Relaxed structures from a DFT study of these cases:
- I in place of one Ru atom in the top plane of the stepped Ru(10-15) surface
- I in place of one Ru atom 2.3 Å below the stepped Ru(10-15) surface
- I in place of one Ru atom 3.9 Å below the stepped Ru(10-15) surface

They can include metastable forms, forms that only their symmetry keeps from distorting, and reference structures, such as a clean host or a free molecule. Many lattices were held, and may come from another functional. Learned potentials proposed many of the starting structures, and made any amorphous part.

A slab (1 I and 77 Ru atoms), relaxed in rev-vdW-DF2 with the first 21 atoms held:
78
Lattice="12.5576 0 0 -0.8766 8.0795 0 0 0 23.3" pbc="T T F"
Ru 1.042 0.113 5.5
Ru 0.75 2.806 5.5
Ru 0.458 5.499 5.5
Ru 6.737 2.093 5.634
Ru 6.444 4.787 5.634
Ru 6.152 7.48 5.634
Ru 11.262 1.222 6.303
Ru 10.97 3.915 6.303
Ru 10.678 6.608 6.303
Ru 4.691 0.509 6.437
Ru 4.399 3.202 6.437
Ru 4.107 5.895 6.437
Ru 8.925 2.331 7.106
Ru 8.632 5.024 7.106
Ru 8.34 7.717 7.106
Ru 2.354 1.618 7.24
Ru 2.061 4.311 7.24
Ru 1.769 7.004 7.24
Ru 6.879 0.746 7.909
Ru 6.587 3.439 7.909
Ru 6.295 6.133 7.909
Ru 0.292 0.03 7.945
Ru 0.001 2.724 7.944
Ru -0.291 5.416 7.944
Ru 4.547 1.853 8.673
Ru 4.24 4.546 8.656
Ru 3.961 7.244 8.673
Ru 10.529 1.144 8.794
Ru 10.241 3.836 8.794
Ru 9.946 6.53 8.793
Ru 2.493 0.27 9.491
Ru 2.204 2.963 9.493
Ru 1.911 5.656 9.494
Ru 8.196 2.254 9.614
Ru 7.903 4.944 9.614
Ru 7.612 7.637 9.616
Ru 0.14 1.376 10.251
Ru -0.136 4.072 10.255
Ru -0.439 6.763 10.251
Ru 6.15 0.665 10.447
Ru 5.853 3.364 10.435
Ru 5.561 6.046 10.435
Ru 10.375 2.486 11.097
Ru 10.084 5.181 11.092
Ru 9.792 7.877 11.096
Ru 3.797 1.767 11.227
Ru 3.51 4.466 11.234
Ru 3.21 7.163 11.228
Ru 8.346 0.905 11.901
Ru 8.051 3.598 11.902
Ru 7.758 6.29 11.901
Ru 1.756 0.189 12.028
Ru 1.465 2.881 12.019
Ru 1.173 5.576 12.019
Ru 6.012 2.029 12.704
Ru 5.681 4.702 12.676
Ru 5.43 7.382 12.705
Ru 11.99 1.305 12.813
Ru 11.702 3.996 12.808
Ru 11.399 6.687 12.813
Ru 3.915 0.424 13.528
Ru 3.631 3.128 13.479
Ru 3.342 5.796 13.481
Ru 9.336 5.1 13.63
Ru 9.601 2.416 13.663
Ru 9.022 7.777 13.659
Ru 1.559 1.53 14.244
Ru 1.294 4.224 14.22
Ru 0.966 6.916 14.242
Ru 7.568 0.819 14.365
Ru 7.358 3.475 14.374
Ru 7.056 6.259 14.374
Ru 11.873 2.658 14.957
Ru 11.585 5.334 14.96
Ru 11.284 8.041 14.957
Ru 5.316 1.87 15.131
Ru 4.718 7.392 15.13
I 5.717 4.707 16.26

A slab (1 I and 77 Ru atoms), relaxed in rev-vdW-DF2 with the first 21 atoms held:
78
Lattice="12.5576 0 0 -0.8766 8.0795 0 0 0 23.3" pbc="T T F"
Ru 1.042 0.113 5.5
Ru 0.75 2.806 5.5
Ru 0.458 5.499 5.5
Ru 6.737 2.093 5.634
Ru 6.444 4.787 5.634
Ru 6.152 7.48 5.634
Ru 11.262 1.222 6.303
Ru 10.97 3.915 6.303
Ru 10.678 6.608 6.303
Ru 4.691 0.509 6.437
Ru 4.399 3.202 6.437
Ru 4.107 5.895 6.437
Ru 8.925 2.331 7.106
Ru 8.632 5.024 7.106
Ru 8.34 7.717 7.106
Ru 2.354 1.618 7.24
Ru 2.061 4.311 7.24
Ru 1.769 7.004 7.24
Ru 6.879 0.746 7.909
Ru 6.587 3.439 7.909
Ru 6.295 6.133 7.909
Ru 0.291 0.031 7.95
Ru -0.291 5.416 7.95
Ru 0.001 2.724 7.954
Ru 4.532 1.853 8.656
Ru 4.239 4.549 8.656
Ru 3.947 7.238 8.657
Ru 10.531 1.143 8.794
Ru 10.239 3.838 8.794
Ru 9.944 6.53 8.791
Ru 2.494 0.271 9.493
Ru 2.2 2.962 9.493
Ru 1.917 5.656 9.503
Ru 8.19 2.252 9.612
Ru 7.894 4.947 9.612
Ru 7.604 7.635 9.612
Ru 0.142 1.376 10.267
Ru -0.15 4.07 10.266
Ru -0.44 6.764 10.259
Ru 6.131 0.666 10.414
Ru 5.84 3.36 10.411
Ru 5.56 6.052 10.427
Ru 10.371 2.49 11.075
Ru 10.086 5.184 11.077
Ru 9.794 7.875 11.079
Ru 3.792 1.771 11.232
Ru 3.509 4.465 11.226
Ru 3.217 7.163 11.228
Ru 8.336 0.907 11.892
Ru 8.042 3.593 11.893
Ru 7.714 6.288 11.913
Ru 1.754 0.189 12.018
Ru 1.466 2.882 12.024
Ru 1.168 5.575 12.014
Ru 5.998 2.015 12.697
Ru 5.751 4.74 12.68
Ru 5.464 7.374 12.681
Ru 11.968 1.281 12.848
Ru 11.668 4.016 12.848
Ru 11.403 6.688 12.836
Ru 3.649 3.121 13.55
Ru 3.351 5.809 13.492
Ru 3.922 0.425 13.562
Ru 9.628 2.407 13.639
Ru 9.34 5.049 13.602
Ru 9.038 7.846 13.605
Ru 1.574 1.545 14.224
Ru 1.28 4.218 14.226
Ru 1.002 6.911 14.236
Ru 7.548 0.863 14.337
Ru 7.262 3.471 14.34
Ru 11.886 2.656 14.984
Ru 5.073 4.642 15.036
Ru 11.666 5.346 15.01
Ru 4.777 7.326 15.032
Ru 11.375 8.055 15.009
Ru 5.301 1.93 15.119
I 9.323 6.46 15.976

A slab (1 I and 77 Ru atoms), relaxed in rev-vdW-DF2 with the first 21 atoms held:
78
Lattice="12.5576 0 0 -0.8766 8.0795 0 0 0 23.3" pbc="T T F"
Ru 1.042 0.113 5.5
Ru 0.75 2.806 5.5
Ru 0.458 5.499 5.5
Ru 6.737 2.093 5.634
Ru 6.444 4.787 5.634
Ru 6.152 7.48 5.634
Ru 11.262 1.222 6.303
Ru 10.97 3.915 6.303
Ru 10.678 6.608 6.303
Ru 4.691 0.509 6.437
Ru 4.399 3.202 6.437
Ru 4.107 5.895 6.437
Ru 8.925 2.331 7.106
Ru 8.632 5.024 7.106
Ru 8.34 7.717 7.106
Ru 2.354 1.618 7.24
Ru 2.061 4.311 7.24
Ru 1.769 7.004 7.24
Ru 6.879 0.746 7.909
Ru 6.587 3.439 7.909
Ru 6.295 6.133 7.909
Ru 0.291 0.024 7.944
Ru -0.002 2.728 7.943
Ru -0.291 5.416 7.953
Ru 4.54 1.852 8.662
Ru 4.246 4.55 8.659
Ru 3.957 7.241 8.663
Ru 10.532 1.142 8.807
Ru 10.24 3.839 8.79
Ru 9.949 6.528 8.789
Ru 2.5 0.266 9.491
Ru 2.205 2.965 9.49
Ru 1.914 5.656 9.492
Ru 8.179 2.251 9.619
Ru 7.889 4.941 9.609
Ru 7.598 7.638 9.617
Ru 0.173 1.379 10.196
Ru -0.144 4.062 10.259
Ru -0.439 6.768 10.259
Ru 6.16 0.664 10.436
Ru 5.856 3.36 10.427
Ru 5.556 6.049 10.428
Ru 10.333 2.507 11.056
Ru 10.074 5.18 11.079
Ru 9.753 7.846 11.057
Ru 3.789 1.768 11.237
Ru 3.501 4.453 11.231
Ru 3.208 7.168 11.234
Ru 8.367 0.907 11.944
Ru 8.046 3.584 11.921
Ru 7.749 6.299 11.916
Ru 1.808 0.15 12.026
Ru 1.507 2.923 12.026
Ru 1.169 5.572 12.022
Ru 5.999 2.012 12.701
Ru 5.7 4.705 12.696
Ru 5.42 7.392 12.697
Ru 11.679 4.074 12.839
Ru 11.406 6.603 12.839
I 11.958 1.297 12.9
Ru 3.633 3.12 13.548
Ru 3.343 5.806 13.53
Ru 3.92 0.417 13.554
Ru 9.357 5.101 13.602
Ru 9.519 2.456 13.794
Ru 8.954 7.718 13.79
Ru 1.287 4.224 14.247
Ru 0.995 6.909 14.248
Ru 1.661 1.537 14.297
Ru 7.542 0.815 14.388
Ru 7.24 3.493 14.38
Ru 6.947 6.213 14.378
Ru 11.626 5.346 15.034
Ru 5.296 1.933 15.13
Ru 11.801 2.766 15.071
Ru 5.018 4.63 15.13
Ru 4.719 7.315 15.123
Ru 11.244 7.903 15.071

A slab (1 I and 77 Ru atoms), relaxed in rev-vdW-DF2 with the first 21 atoms held:
78
Lattice="12.5576 0 0 -0.8766 8.0795 0 0 0 23.3" pbc="T T F"
Ru 1.042 0.113 5.5
Ru 0.75 2.806 5.5
Ru 0.458 5.499 5.5
Ru 6.737 2.093 5.634
Ru 6.444 4.787 5.634
Ru 6.152 7.48 5.634
Ru 11.262 1.222 6.303
Ru 10.97 3.915 6.303
Ru 10.678 6.608 6.303
Ru 4.691 0.509 6.437
Ru 4.399 3.202 6.437
Ru 4.107 5.895 6.437
Ru 8.925 2.331 7.106
Ru 8.632 5.024 7.106
Ru 8.34 7.717 7.106
Ru 2.354 1.618 7.24
Ru 2.061 4.311 7.24
Ru 1.769 7.004 7.24
Ru 6.879 0.746 7.909
Ru 6.587 3.439 7.909
Ru 6.295 6.133 7.909
Ru 0 2.725 7.947
Ru -0.294 5.415 7.947
Ru 0.295 0.031 7.961
Ru 4.537 1.853 8.66
Ru 4.244 4.547 8.662
Ru 3.951 7.24 8.658
Ru 10.526 1.14 8.792
Ru 10.235 3.837 8.783
Ru 9.942 6.533 8.793
Ru 2.492 0.27 9.493
Ru 2.202 2.966 9.493
Ru 1.91 5.654 9.492
Ru 8.196 2.25 9.621
Ru 7.903 4.946 9.622
Ru 7.608 7.639 9.617
Ru 0.139 1.376 10.256
Ru -0.146 4.07 10.266
Ru -0.445 6.762 10.257
Ru 6.147 0.666 10.429
Ru 5.854 3.358 10.428
Ru 5.559 6.051 10.424
Ru 10.372 2.488 11.082
Ru 10.081 5.183 11.081
Ru 9.799 7.875 11.099
Ru 3.795 1.77 11.22
Ru 3.508 4.465 11.231
Ru 3.21 7.162 11.219
Ru 8.338 0.91 11.912
Ru 8.059 3.597 11.912
Ru 7.753 6.286 11.91
Ru 1.749 0.187 12.019
Ru 1.464 2.882 12.019
Ru 1.173 5.572 12.019
Ru 6.008 2.012 12.697
Ru 5.721 4.711 12.693
Ru 5.422 7.395 12.693
Ru 11.978 1.285 12.809
Ru 11.68 3.995 12.841
Ru 11.39 6.703 12.814
Ru 3.924 0.423 13.533
Ru 3.617 3.096 13.53
Ru 3.325 5.826 13.53
Ru 9.63 2.414 13.624
Ru 9.343 5.095 13.621
Ru 9.061 7.794 13.606
Ru 1.612 1.574 14.202
Ru 1.282 4.221 14.222
Ru 1.034 6.88 14.201
Ru 7.541 0.831 14.37
Ru 7.259 3.511 14.364
Ru 6.95 6.186 14.371
Ru 11.912 2.627 14.994
Ru 11.619 5.374 14.992
Ru 5.321 1.937 15.116
Ru 5.015 4.626 15.102
Ru 4.739 7.325 15.117
I 10.473 7.986 15.941

A slab (1 I and 77 Ru atoms), relaxed in rev-vdW-DF2 with the first 21 atoms held:
78
Lattice="12.5576 0 0 -0.8766 8.0795 0 0 0 23.3" pbc="T T F"
Ru 1.042 0.113 5.5
Ru 0.75 2.806 5.5
Ru 0.458 5.499 5.5
Ru 6.737 2.093 5.634
Ru 6.444 4.787 5.634
Ru 6.152 7.48 5.634
Ru 11.262 1.222 6.303
Ru 10.97 3.915 6.303
Ru 10.678 6.608 6.303
Ru 4.691 0.509 6.437
Ru 4.399 3.202 6.437
Ru 4.107 5.895 6.437
Ru 8.925 2.331 7.106
Ru 8.632 5.024 7.106
Ru 8.34 7.717 7.106
Ru 2.354 1.618 7.24
Ru 2.061 4.311 7.24
Ru 1.769 7.004 7.24
Ru 6.879 0.746 7.909
Ru 6.587 3.439 7.909
Ru 6.295 6.133 7.909
Ru -0.011 2.727 7.949
Ru -0.304 5.413 7.95
Ru 0.294 0.029 7.957
Ru 4.26 4.55 8.6
Ru 4.533 1.858 8.668
Ru 3.95 7.237 8.668
Ru 10.52 1.14 8.799
Ru 10.237 3.833 8.799
Ru 9.941 6.534 8.798
Ru 2.486 0.27 9.492
Ru 2.159 2.939 9.465
Ru 1.862 5.671 9.468
Ru 8.187 2.263 9.628
Ru 7.893 4.943 9.625
Ru 7.605 7.628 9.627
Ru 0.129 1.368 10.259
Ru -0.144 4.071 10.26
Ru -0.452 6.768 10.257
Ru 5.913 3.329 10.432
Ru 5.611 6.095 10.432
Ru 6.135 0.665 10.453
Ru 10.37 2.484 11.099
Ru 10.074 5.182 11.099
Ru 9.782 7.877 11.103
Ru 3.797 1.694 11.261
I 3.51 4.467 11.302
Ru 3.196 7.243 11.26
Ru 8.335 0.904 11.919
Ru 8.065 3.602 11.93
Ru 7.77 6.288 11.929
Ru 1.749 0.189 12.042
Ru 1.396 2.858 12.067
Ru 1.098 5.589 12.066
Ru 6.012 2.017 12.74
Ru 5.427 7.398 12.739
Ru 11.984 1.306 12.835
Ru 5.768 4.713 12.783
Ru 11.397 6.685 12.836
Ru 11.678 3.994 12.851
Ru 3.937 0.427 13.589
Ru 9.634 2.398 13.659
Ru 3.637 3.085 13.712
Ru 9.339 5.103 13.664
Ru 3.34 5.845 13.705
Ru 9.045 7.801 13.66
Ru 1.549 1.527 14.275
Ru 1.264 4.224 14.283
Ru 0.965 6.919 14.274
Ru 7.574 0.822 14.394
Ru 7.317 3.502 14.406
Ru 7.019 6.226 14.408
Ru 11.865 2.648 15.002
Ru 11.574 5.352 15.002
Ru 11.263 8.037 14.993
Ru 5.367 1.934 15.176
Ru 5.08 4.636 15.195
Ru 4.78 7.336 15.176
